Relaxed point defects in InP (P63mc)

Each is one defect in a periodic cell, named by the atoms that it adds and removes. Nearby atoms may have rearranged, and its site needn't be the most stable one. Unless it was free, the lattice is the bulk crystal's, which may come from another functional.

One interstitial Cu atom (CuIn36P36), relaxed in r2SCAN with the lattice free:
73
Lattice="6.2772 10.8725 0 6.2772 -10.8725 0 0 0 -13.6964" pbc="T T T"
P 6.279 -8.453 -11.172
P 4.182 -4.836 -11.154
P 8.375 -4.836 -11.154
P 2.098 -1.212 -11.172
P 6.279 -1.204 -11.154
P 10.459 -1.212 -11.172
P 4.187 2.415 -11.148
P 8.371 2.415 -11.148
P 6.279 6.038 -11.148
In 6.279 -6.04 -10.325
In 4.187 -2.418 -10.325
In 8.37 -2.418 -10.325
In 2.086 1.202 -10.331
In 6.279 1.209 -10.3
In 10.472 1.202 -10.331
In 4.188 4.83 -10.3
In 8.37 4.83 -10.3
In 6.279 8.465 -10.331
Cu 0.002 -0.001 -7.89
P 6.279 -6.002 -7.752
P 4.221 -2.437 -7.752
P 8.337 -2.437 -7.752
P 2.051 1.182 -7.749
P 6.279 1.206 -7.73
P 10.506 1.182 -7.749
P 4.185 4.832 -7.73
P 8.372 4.832 -7.73
P 6.279 8.504 -7.749
In 4.18 -4.837 -6.863
In 8.377 -4.837 -6.863
In 6.279 -1.202 -6.863
In 4.196 2.421 -6.869
In 8.361 2.421 -6.869
In 6.279 6.027 -6.869
In 6.279 -8.345 -6.81
In 2.192 -1.266 -6.81
In 10.366 -1.266 -6.81
P 6.279 -8.45 -4.268
P 4.185 -4.834 -4.299
P 8.372 -4.834 -4.299
P 2.101 -1.213 -4.268
P 6.279 -1.208 -4.299
P 10.457 -1.213 -4.268
P 4.191 2.417 -4.304
P 8.367 2.417 -4.304
P 6.279 6.034 -4.304
In 6.279 -6.027 -3.432
In 4.199 -2.424 -3.432
In 8.359 -2.424 -3.432
In 2.106 1.214 -3.442
In 6.279 1.207 -3.443
In 10.452 1.214 -3.442
In 4.187 4.831 -3.443
In 8.371 4.831 -3.443
In 6.279 8.441 -3.442
P 6.279 -6.035 -0.872
P 4.192 -2.421 -0.872
P 8.366 -2.421 -0.872
P 2.098 1.209 -0.879
P 6.279 1.208 -0.876
P 10.46 1.209 -0.879
P 4.187 4.831 -0.876
P 8.371 4.831 -0.876
P 6.279 8.451 -0.879
In 6.279 -8.455 -0.042
In 4.183 -4.835 -0.024
In 8.374 -4.835 -0.024
In 2.096 -1.21 -0.042
In 6.279 -1.206 -0.024
In 10.462 -1.21 -0.042
In 4.189 2.416 -0.022
In 8.368 2.416 -0.022
In 6.279 6.036 -0.022
